Relaxed crystal structures

Cs3HSe2O8 (C2/m), relaxed in r2SCAN+rVV10:
{"group": "C2/m", "cell": {"a": 10.76, "b": 6.329, "c": 8.303, "beta": 111.69}, "sites": [["Cs", "2a", 0, 0, 0], ["Cs", "4i", 0.1981, 0, 0.6078], ["H", "2b", 0, 0.5, 0], ["Se", "4i", 0.4284, 0, 0.2375], ["O", "4i", 0.2863, 0, 0.2659], ["O", "4i", 0.3933, 0, 0.0193], ["O", "8j", 0.0162, 0.2859, 0.3126]]}

CsH2PO4 (P21/m), relaxed in r2SCAN+rVV10:
{"group": "P2_1/m", "cell": {"a": 7.711, "b": 6.206, "c": 4.884, "beta": 107.31}, "sites": [["Cs", "2e", 0.2628, 0.25, 0.0152], ["P", "2e", 0.2374, 0.75, 0.5237], ["O", "2e", 0.3991, 0.75, 0.387], ["O", "2e", 0.3205, 0.75, 0.8438], ["O", "4f", 0.1238, 0.546, 0.4106], ["H", "2e", 0.3597, 0.75, 0.1716], ["H", "2c", 0, 0.5, 0.5]]}

CsHSO4 (P21), relaxed in r2SCAN+rVV10:
{"group": "P2_1", "cell": {"a": 7.222, "b": 5.71, "c": 5.454, "beta": 102.88}, "sites": [["Cs", "2a", 0.2845, 0.25, 0.9793], ["S", "2a", 0.2475, 0.7642, 0.4549], ["O", "2a", 0.4014, 0.7563, 0.3255], ["O", "2a", 0.3012, 0.753, 0.728], ["O", "2a", 0.1277, 0.5356, 0.3641], ["O", "2a", 0.1169, 0.9631, 0.3695], ["H", "2a", 0.0307, 0.5079, 0.4708]]}

CsHSO4·H2O (P21), relaxed in r2SCAN+rVV10:
{"group": "P2_1", "cell": {"a": 8.392, "b": 6.256, "c": 4.954, "beta": 98.86}, "sites": [["Cs", "2a", 0.3299, 0.25, 0.3793], ["S", "2a", 0.2766, 0.7869, 0.8898], ["O", "2a", 0.419, 0.8053, 0.0949], ["O", "2a", 0.3049, 0.6949, 0.6316], ["O", "2a", 0.1612, 0.6245, 1.0151], ["O", "2a", 0.1853, 0.9882, 0.8482], ["O", "2a", -0.0092, 0.8908, 0.3613], ["H", "2a", 0.0932, 0.5414, 0.8603], ["H", "2a", 0.0561, 0.9416, 0.5305], ["H", "2a", 0.0566, 0.7871, 0.282]]}

Cs2H2S3O11 (C2), relaxed in r2SCAN+rVV10:
{"group": "I2", "cell": {"a": 9.714, "b": 10.873, "c": 5.619, "beta": 96}, "sites": [["Cs", "2b", 0, 0.848, 0.5], ["Cs", "2b", 0, 0.3204, 0.5], ["S", "4c", 0.154, 0.0979, 0.0462], ["S", "2a", 0, 0.5491, 0], ["O", "2a", 0, 0.1636, 0], ["O", "4c", 0.2372, 0.1926, 0.9558], ["O", "4c", 0.1489, 0.9813, 0.9235], ["O", "4c", 0.1709, 1.0845, 0.309], ["O", "4c", 0.0007, 0.616, 0.2193], ["O", "4c", 0.1208, 0.4539, 0.0242], ["H", "4c", 0.2081, 0.5015, 0.0867]]}

CsClO4·H2O (C2), relaxed in r2SCAN+rVV10:
{"group": "I2", "cell": {"a": 6.248, "b": 7.971, "c": 5.188, "beta": 84.09}, "sites": [["Cs", "2a", 0, 0.5, 0], ["Cl", "2a", 0, -0.015, 0], ["O", "4c", 0.1835, 0.0927, 0.0377], ["O", "4c", 0.951, 0.882, 0.227], ["O", "2b", 0, 0.2665, 0.5], ["H", "4c", 0.0702, 0.1931, 0.3688]]}

CsClO4 (P21/m), relaxed in r2SCAN+rVV10:
{"group": "P2_1/m", "cell": {"a": 7.828, "b": 5.618, "c": 5.369, "beta": 110.61}, "sites": [["Cs", "2e", 0.2521, 0.25, 0.8929], ["Cl", "2e", 0.268, 0.75, 0.4143], ["O", "2e", 0.4076, 0.75, 0.296], ["O", "2e", 0.3509, 0.75, 0.7023], ["O", "4f", 0.1549, 0.5392, 0.3308]]}

Cs2(ClO4)2·H2O (P1), relaxed in r2SCAN+rVV10:
{"group": "P1", "cell": {"a": 5.473, "b": 7.786, "c": 5.708, "alpha": 92.63, "beta": 91.03, "gamma": 89.27}, "sites": [["Cs", "1a", 0.1946, 0.995, 0.2917], ["Cs", "1a", 0.7169, 0.4862, 0.7463], ["Cl", "1a", 0.1916, 0.5006, 0.2527], ["Cl", "1a", 0.6959, 0.992, 0.7742], ["O", "1a", -0.0347, 0.4063, 0.2569], ["O", "1a", 0.1851, 0.6141, 0.0579], ["O", "1a", 0.2248, 0.6012, 0.4705], ["O", "1a", 0.3952, 0.3795, 0.2218], ["O", "1a", 0.9288, 0.8989, 0.7872], ["O", "1a", 0.6755, 0.1079, 0.979], ["O", "1a", 0.6906, 0.088, 0.5622], ["O", "1a", 0.4967, 0.8714, 0.7677], ["O", "1a", 0.189, 0.2351, 0.7701], ["H", "1a", 0.1406, 0.1181, 0.7931], ["H", "1a", 0.2899, 0.2652, 0.9067]]}

CsHSO4 (P-1), relaxed in r2SCAN+rVV10:
{"group": "P-1", "cell": {"a": 8.218, "b": 5.92, "c": 5.253, "alpha": 86.01, "beta": 113.11, "gamma": 86.44}, "sites": [["Cs", "2i", 0.7109, 0.7155, 0.3815], ["S", "2i", 0.785, 0.2049, 0.9319], ["O", "2i", 0.8863, 0.2454, 0.733], ["O", "2i", 0.9229, 0.1403, 0.2137], ["O", "2i", 0.6875, 0.4241, 0.9045], ["O", "2i", 0.6732, 0.0216, 0.8323], ["H", "2i", 0.9592, 0.1006, 0.7404]]}

CsHSO4·H2O (P1), relaxed in r2SCAN+rVV10:
{"group": "P1", "cell": {"a": 6.277, "b": 5.303, "c": 5.865, "alpha": 66.69, "beta": 54.58, "gamma": 64.83}, "sites": [["Cs", "1a", 0.539, 0.539, 0.384], ["S", "1a", 0.11, -0.0508, 0.0329], ["O", "1a", 0.1374, 0.2343, 0.9707], ["O", "1a", 0.9236, 0.9837, 0.9192], ["O", "1a", 0.3674, 0.749, 0.8932], ["O", "1a", 0.9544, 0.845, 0.3416], ["O", "1a", 0.1304, 0.2769, 0.4228], ["H", "1a", -0.0045, 0.0995, -0.2872], ["H", "1a", 0.154, 0.2528, 0.2512], ["H", "1a", 0.0558, 0.4834, 0.4161]]}

CsClO4·H2O (P21), relaxed in r2SCAN+rVV10:
{"group": "P2_1", "cell": {"a": 8.843, "b": 5.466, "c": 5.476, "beta": 91.28}, "sites": [["Cs", "2a", 0.3189, 0.25, 0.4567], ["Cl", "2a", 0.2842, 0.775, 0.9711], ["O", "2a", 0.4042, 0.7668, 0.1561], ["O", "2a", 0.3476, 0.7317, 0.7324], ["O", "2a", 0.174, 0.5869, 1.0235], ["O", "2a", 0.2128, 1.0131, 0.9699], ["O", "2a", 0.0013, 0.9712, 0.4186], ["H", "2a", -0.0172, 1.1309, 0.4912], ["H", "2a", -0.023, 0.9945, 0.2467]]}

CsClO4·H2O (P21), relaxed in r2SCAN+rVV10:
{"group": "P2_1", "cell": {"a": 9.744, "b": 5.295, "c": 5.7, "beta": 110.67}, "sites": [["Cs", "2a", 0.3136, 0.25, 0.6622], ["Cl", "2a", 0.2684, 0.7812, 0.1549], ["O", "2a", 0.3732, 0.7592, 0.4097], ["O", "2a", 0.3431, 0.7234, 0.9805], ["O", "2a", 0.1496, 0.6053, 0.1218], ["O", "2a", 0.2131, 1.037, 0.1102], ["O", "2a", -0.0026, 0.9948, 0.4121], ["H", "2a", -0.0169, 0.162, 0.4717], ["H", "2a", -0.02, 1.0173, 0.2352]]}

CsHSO4 (P21), relaxed in r2SCAN:
{"group": "P2_1", "cell": {"a": 7.341, "b": 5.779, "c": 5.549, "beta": 102.38}, "sites": [["Cs", "2a", 0.2862, 0.25, 0.9787], ["S", "2a", 0.2438, 0.7653, 0.4467], ["O", "2a", 0.3899, 0.7587, 0.309], ["O", "2a", 0.3042, 0.7539, 0.7137], ["O", "2a", 0.1264, 0.5377, 0.3628], ["O", "2a", 0.1134, 0.9604, 0.3695], ["H", "2a", 0.0326, 0.5095, 0.4697]]}
